Relaxed structures from a DFT study of F at the asymmetric 52.2° grain boundary (3 -4 0)/(2 -11 10) (Σ75) in fcc Rh

They can include metastable forms and reference structures, such as a clean host or a free molecule. Learned potentials proposed many of the starting structures, and made any amorphous part.

The guest in the perfect crystal (1 F and 144 Rh atoms), relaxed in r2SCAN:
145
Lattice="13.9644 0 0 0.2586 13.962 0 6.465 -7.1031 10.1367" pbc="T T T"
Rh 0.002 0.005 0.002
Rh 9.051 12.512 0.145
Rh 11.637 13.234 0.075
Rh 6.469 11.786 0.216
Rh 3.879 11.055 0.284
Rh 12.678 9.603 0.429
Rh 1.295 10.331 0.355
Rh 10.088 8.876 0.485
Rh 7.517 8.163 0.569
Rh 2.334 6.687 0.705
Rh 4.953 7.495 0.663
Rh 11.097 5.235 0.847
Rh 13.638 6.007 0.805
Rh 8.534 4.5 0.918
Rh 5.943 3.771 0.993
Rh 14.738 2.314 1.129
Rh 12.143 1.583 1.202
Rh 6.989 0.125 1.347
Rh 9.567 0.856 1.269
Rh 4.394 -0.604 1.41
Rh 3.414 2.876 1.356
Rh 2.066 12.627 1.486
Rh 10.863 11.185 1.625
Rh 13.447 11.908 1.55
Rh 8.275 10.465 1.693
Rh 3.107 9.008 1.838
Rh 5.698 9.752 1.771
Rh 14.479 8.276 1.907
Rh 9.308 6.819 2.041
Rh 11.878 7.558 1.976
Rh 6.726 6.087 2.118
Rh 1.554 4.626 2.25
Rh 4.142 5.358 2.187
Rh 12.929 3.899 2.326
Rh 10.337 3.171 2.394
Rh 7.764 2.438 2.471
Rh 5.223 1.669 2.599
Rh 13.959 0.253 2.682
Rh 2.568 0.919 2.666
Rh 8.796 -1.194 2.823
Rh 11.382 -0.469 2.75
Rh 6.211 -1.912 2.9
Rh 15.258 10.578 3.032
Rh 3.878 11.309 2.962
Rh 12.673 9.856 3.1
Rh 7.496 8.404 3.24
Rh 10.073 9.134 3.151
Rh 4.916 7.68 3.318
Rh 13.707 6.219 3.449
Rh 2.331 6.94 3.375
Rh 11.119 5.48 3.512
Rh 8.533 4.754 3.589
Rh 5.954 4.031 3.664
Rh 14.737 2.574 3.8
Rh 3.375 3.295 3.822
Rh 9.571 1.112 3.944
Rh 12.152 1.847 3.87
Rh 7.001 0.376 4.031
Rh 4.396 -0.355 4.104
Rh 13.188 -1.796 4.227
Rh 15.766 -1.085 4.174
Rh 10.604 -2.522 4.288
Rh 5.686 9.986 4.438
Rh 8.271 10.715 4.362
Rh 17.067 9.255 4.51
Rh 11.902 7.789 4.628
Rh 14.487 8.528 4.575
Rh 9.306 7.057 4.696
Rh 6.724 6.344 4.787
Rh 15.529 4.883 4.927
Rh 4.143 5.617 4.87
Rh 12.937 4.17 4.986
Rh 7.76 2.687 5.139
Rh 10.344 3.428 5.063
Rh 5.181 1.969 5.236
Rh 16.536 1.247 5.297
Rh 11.383 -0.202 5.417
Rh 13.961 0.522 5.35
Rh 8.803 -0.948 5.511
Rh 17.579 -2.401 5.637
Rh 6.202 -1.668 5.565
Rh 14.995 -3.134 5.712
Rh 12.418 -3.851 5.772
Rh 10.09 9.363 5.758
Rh 7.495 8.655 5.912
Rh 4.911 7.925 5.983
Rh 13.726 6.459 6.108
Rh 16.296 7.2 6.055
Rh 11.124 5.724 6.179
Rh 5.952 4.288 6.34
Rh 8.528 4.994 6.252
Rh 17.329 3.562 6.432
Rh 12.163 2.128 6.532
Rh 14.738 2.842 6.474
Rh 9.573 1.383 6.613
Rh 6.983 0.651 6.692
Rh 15.77 -0.809 6.828
Rh 18.343 -0.072 6.758
Rh 13.192 -1.537 6.897
Rh 8.017 -2.998 7.044
Rh 10.609 -2.269 6.974
Rh 5.427 -3.725 7.109
Rh 16.802 -4.455 7.185
Rh 9.292 7.252 7.342
Rh 11.946 7.998 7.274
Rh 14.485 8.774 7.25
Rh 18.107 5.874 7.54
Rh 6.719 6.594 7.46
Rh 15.52 5.147 7.603
Rh 10.346 3.69 7.743
Rh 12.933 4.421 7.669
Rh 7.761 2.963 7.815
Rh 5.178 2.241 7.893
Rh 13.982 0.8 8.018
Rh 16.553 1.515 7.955
Rh 11.417 0.125 8.054
Rh 6.139 -1.367 8.201
Rh 8.799 -0.677 8.175
Rh 9.878 -4.543 8.261
Rh 17.562 -2.132 8.302
Rh 12.408 -3.592 8.448
Rh 14.999 -2.865 8.379
Rh 7.237 -5.048 8.589
Rh 18.606 -5.779 8.661
Rh 16.289 7.457 8.734
Rh 13.712 6.723 8.799
Rh 8.531 5.265 8.937
Rh 11.119 5.998 8.87
Rh 19.914 4.548 9.017
Rh 17.33 3.824 9.098
Rh 12.167 2.391 9.221
Rh 14.749 3.106 9.151
Rh 9.57 1.642 9.295
Rh 18.357 0.202 9.431
Rh 6.991 0.915 9.366
Rh 15.788 -0.533 9.501
Rh 10.821 -1.736 9.623
Rh 13.27 -1.236 9.572
Rh 7.692 -2.621 9.708
Rh 19.304 -3.474 9.787
F 9.572 -3.279 9.768
Rh 14.2 -4.922 9.93
Rh 16.781 -4.198 9.86
Rh 11.629 -5.652 10
Rh 9.051 -6.379 10.067

The guest in the perfect crystal (1 F and 144 Rh atoms), relaxed in r2SCAN:
145
Lattice="13.9644 0 0 0.2586 13.962 0 6.465 -7.1031 10.1367" pbc="T T T"
Rh 11.626 13.207 0.092
Rh 14.191 13.882 0.056
Rh 6.465 11.766 0.217
Rh 9.055 12.491 0.155
Rh 3.882 11.044 0.295
Rh 12.675 9.586 0.441
Rh 1.298 10.316 0.367
Rh 10.088 8.86 0.506
Rh 4.925 7.413 0.65
Rh 7.502 8.132 0.57
Rh 13.662 6.009 0.836
Rh 2.352 6.754 0.767
Rh 8.547 4.5 0.925
Rh 11.123 5.233 0.859
Rh 5.958 3.769 1.001
Rh 14.741 2.314 1.136
Rh 3.368 3.043 1.066
Rh 12.157 1.582 1.213
Rh 9.58 0.854 1.282
Rh 4.402 -0.606 1.418
Rh 7.007 0.117 1.352
Rh 2.071 12.624 1.496
Rh 10.87 11.165 1.636
Rh 13.444 11.878 1.578
Rh 8.279 10.445 1.677
Rh 5.691 9.719 1.77
Rh 14.484 8.283 1.931
Rh 3.115 9.013 1.858
Rh 11.882 7.548 2.002
Rh 6.733 6.082 2.127
Rh 9.313 6.807 2.054
Rh 4.149 5.352 2.198
Rh 12.931 3.895 2.338
Rh 10.355 3.18 2.398
Rh 15.518 4.644 2.352
Rh 5.183 1.712 2.545
Rh 7.771 2.446 2.473
Rh 2.582 0.993 2.599
Rh 13.966 0.247 2.693
Rh 8.813 -1.202 2.812
Rh 11.388 -0.477 2.76
Rh 6.204 -1.924 2.874
Rh 15.264 10.579 3.047
Rh 3.884 11.32 2.971
Rh 12.671 9.837 3.124
Rh 7.501 8.39 3.24
Rh 10.079 9.124 3.183
Rh 4.92 7.663 3.323
Rh 16.302 6.95 3.414
Rh 11.121 5.48 3.535
Rh 13.706 6.217 3.481
Rh 8.541 4.752 3.6
Rh 3.373 3.292 3.747
Rh 5.958 4.021 3.672
Rh 14.745 2.566 3.821
Rh 9.584 1.13 3.936
Rh 12.161 1.841 3.883
Rh 6.988 0.4 4.005
Rh 4.384 -0.331 4.078
Rh 13.197 -1.802 4.24
Rh 15.779 -1.067 4.166
Rh 10.612 -2.529 4.31
Rh 8.269 10.712 4.287
Rh 5.689 9.976 4.445
Rh 17.075 9.253 4.521
Rh 14.489 8.527 4.598
Rh 9.313 7.068 4.735
Rh 11.901 7.788 4.661
Rh 6.728 6.327 4.793
Rh 4.148 5.603 4.87
Rh 12.935 4.151 5.01
Rh 15.535 4.873 4.959
Rh 7.765 2.697 5.148
Rh 10.35 3.429 5.078
Rh 5.174 1.957 5.21
Rh 16.554 1.239 5.287
Rh 8.817 -0.874 5.443
Rh 11.39 -0.208 5.428
Rh 13.968 0.514 5.36
Rh 6.162 -1.623 5.511
Rh 17.585 -2.393 5.639
Rh 15.012 -3.126 5.716
Rh 12.42 -3.854 5.784
Rh 7.502 8.65 5.923
Rh 10.09 9.381 5.86
Rh 4.917 7.919 5.992
Rh 13.73 6.449 6.134
Rh 16.3 7.188 6.069
Rh 11.129 5.731 6.203
Rh 5.946 4.255 6.339
Rh 8.537 4.999 6.272
Rh 17.333 3.542 6.416
Rh 14.745 2.822 6.484
Rh 9.578 1.38 6.624
Rh 12.161 2.098 6.559
Rh 6.99 0.649 6.699
Rh 7.971 -2.831 6.753
Rh 15.783 -0.811 6.841
Rh 18.361 -0.08 6.763
Rh 13.206 -1.538 6.908
Rh 10.611 -2.269 6.98
Rh 5.442 -3.726 7.117
Rh 16.815 -4.455 7.192
Rh 11.97 8 7.305
Rh 14.511 8.772 7.263
Rh 6.692 6.512 7.446
Rh 9.31 7.32 7.405
Rh 18.091 5.844 7.541
Rh 15.52 5.131 7.624
Rh 12.93 4.404 7.681
Rh 7.764 2.952 7.826
Rh 10.348 3.676 7.755
Rh 19.139 2.22 7.894
Rh 13.971 0.773 8.035
Rh 16.557 1.494 7.965
Rh 11.383 0.04 8.107
Rh 6.221 -1.406 8.246
Rh 8.799 -0.679 8.18
Rh 17.615 -2.136 8.316
Rh 15.033 -2.86 8.387
Rh 10.159 -4.438 8.54
F 8.278 -3.78 8.478
Rh 12.511 -3.584 8.459
Rh 7.029 -5.323 8.624
Rh 18.544 -5.822 8.675
Rh 16.286 7.436 8.746
Rh 13.716 6.701 8.815
Rh 11.118 5.989 8.881
Rh 19.906 4.512 9.025
Rh 8.539 5.261 8.951
Rh 14.743 3.08 9.148
Rh 17.324 3.798 9.095
Rh 12.16 2.355 9.23
Rh 9.578 1.638 9.31
Rh 18.361 0.18 9.447
Rh 6.99 0.906 9.376
Rh 15.784 -0.553 9.512
Rh 13.208 -1.279 9.586
Rh 10.613 -2.01 9.658
Rh 19.406 -3.466 9.798
Rh 14.253 -4.926 9.944
Rh 16.815 -4.193 9.867
Rh 11.711 -5.692 10.046
Rh 7.972 -2.515 9.986
Rh 9.051 -6.381 10.072

The guest in the perfect crystal (1 F and 143 Rh atoms), relaxed in r2SCAN:
144
Lattice="13.9644 0 0 0.2586 13.962 0 6.465 -7.1031 10.1367" pbc="T T T"
Rh 9.056 12.503 0.142
Rh 11.657 13.24 0.071
Rh 6.482 11.779 0.211
Rh 3.884 11.046 0.283
Rh 12.673 9.599 0.424
Rh 1.283 10.339 0.352
Rh 10.089 8.868 0.494
Rh 4.913 7.409 0.636
Rh 7.499 8.135 0.564
Rh 2.325 6.682 0.706
Rh 11.114 5.226 0.847
Rh 13.701 5.953 0.774
Rh 8.525 4.496 0.914
Rh 5.946 3.768 0.989
Rh 3.364 3.046 1.057
Rh 12.133 1.587 1.205
Rh 14.736 2.349 1.166
Rh 6.985 0.129 1.341
Rh 9.566 0.855 1.266
Rh 4.405 -0.61 1.415
Rh 13.454 11.925 1.54
Rh 2.074 12.618 1.49
Rh 10.866 11.179 1.619
Rh 8.277 10.446 1.693
Rh 3.101 8.993 1.832
Rh 5.691 9.721 1.759
Rh 14.48 8.266 1.901
Rh 9.307 6.811 2.042
Rh 11.894 7.538 1.971
Rh 6.72 6.08 2.125
Rh 15.508 4.606 2.247
Rh 4.134 5.353 2.185
Rh 12.92 3.904 2.333
Rh 10.342 3.17 2.395
Rh 5.167 1.71 2.539
Rh 7.753 2.439 2.465
Rh 2.571 0.973 2.602
Rh 11.388 -0.47 2.731
Rh 13.957 0.251 2.694
Rh 8.793 -1.2 2.819
Rh 6.208 -1.925 2.886
Rh 15.256 10.58 3.03
Rh 3.879 11.309 2.958
Rh 12.673 9.854 3.099
Rh 7.497 8.396 3.241
Rh 10.083 9.122 3.169
Rh 4.91 7.665 3.308
Rh 16.289 6.932 3.378
Rh 11.12 5.487 3.523
Rh 13.707 6.214 3.452
Rh 8.541 4.745 3.583
Rh 3.362 3.295 3.735
Rh 5.947 4.022 3.662
Rh 14.736 2.572 3.816
Rh 9.57 1.117 3.939
Rh 12.154 1.844 3.876
Rh 6.984 0.385 4.016
Rh 4.395 -0.342 4.088
Rh 13.188 -1.798 4.225
Rh 15.773 -1.075 4.157
Rh 10.604 -2.526 4.294
Rh 5.679 9.989 4.427
Rh 8.276 10.71 4.364
Rh 17.066 9.254 4.507
Rh 11.898 7.807 4.64
Rh 14.483 8.522 4.577
Rh 9.309 7.067 4.717
Rh 6.722 6.341 4.788
Rh 15.516 4.887 4.932
Rh 4.138 5.611 4.86
Rh 12.929 4.16 5.002
Rh 7.756 2.698 5.142
Rh 10.343 3.428 5.07
Rh 5.172 1.972 5.21
Rh 16.549 1.242 5.283
Rh 11.375 -0.212 5.421
Rh 13.962 0.516 5.353
Rh 8.791 -0.949 5.497
Rh 17.585 -2.393 5.639
Rh 6.207 -1.665 5.562
Rh 15.005 -3.129 5.71
Rh 12.414 -3.852 5.776
Rh 10.085 9.379 5.846
Rh 7.494 8.653 5.901
Rh 4.91 7.93 5.983
Rh 13.704 6.471 6.128
Rh 16.291 7.195 6.055
Rh 11.118 5.744 6.194
Rh 5.949 4.285 6.34
Rh 8.532 5.012 6.263
Rh 17.327 3.559 6.409
Rh 14.74 2.832 6.478
Rh 9.565 1.367 6.615
Rh 12.142 2.109 6.555
Rh 6.983 0.646 6.69
Rh 15.773 -0.811 6.834
Rh 18.363 -0.072 6.765
Rh 13.186 -1.542 6.902
Rh 10.603 -2.267 6.969
Rh 5.42 -3.718 7.103
Rh 8.008 -3.012 7.052
Rh 16.806 -4.451 7.184
Rh 11.892 8.053 7.32
Rh 14.478 8.783 7.254
Rh 6.718 6.589 7.448
Rh 9.297 7.318 7.403
Rh 15.517 5.142 7.606
Rh 18.115 5.875 7.55
Rh 10.343 3.684 7.746
Rh 12.931 4.416 7.676
Rh 7.756 2.961 7.816
Rh 5.173 2.234 7.888
Rh 13.962 0.774 8.013
Rh 16.548 1.503 7.958
Rh 11.377 0.046 8.1
Rh 6.203 -1.409 8.24
Rh 8.789 -0.681 8.166
Rh 17.582 -2.134 8.311
Rh 14.992 -2.866 8.382
Rh 7.236 -5.018 8.542
Rh 9.829 -4.315 8.52
Rh 12.411 -3.595 8.452
Rh 18.597 -5.776 8.654
Rh 16.29 7.457 8.733
Rh 13.709 6.731 8.8
Rh 8.539 5.256 8.934
Rh 11.127 5.991 8.868
Rh 5.955 4.566 9.022
Rh 17.332 3.819 9.085
Rh 12.159 2.358 9.226
Rh 14.743 3.085 9.154
Rh 9.567 1.631 9.295
Rh 18.358 0.178 9.437
Rh 6.98 0.906 9.366
Rh 15.77 -0.553 9.506
Rh 10.602 -2.005 9.647
Rh 13.186 -1.278 9.575
Rh 8.017 -2.729 9.717
Rh 19.389 -3.48 9.79
Rh 14.213 -4.925 9.93
Rh 16.806 -4.189 9.857
Rh 11.616 -5.655 10
F 6.804 -6.669 10.098
Rh 9.108 -6.388 10.071
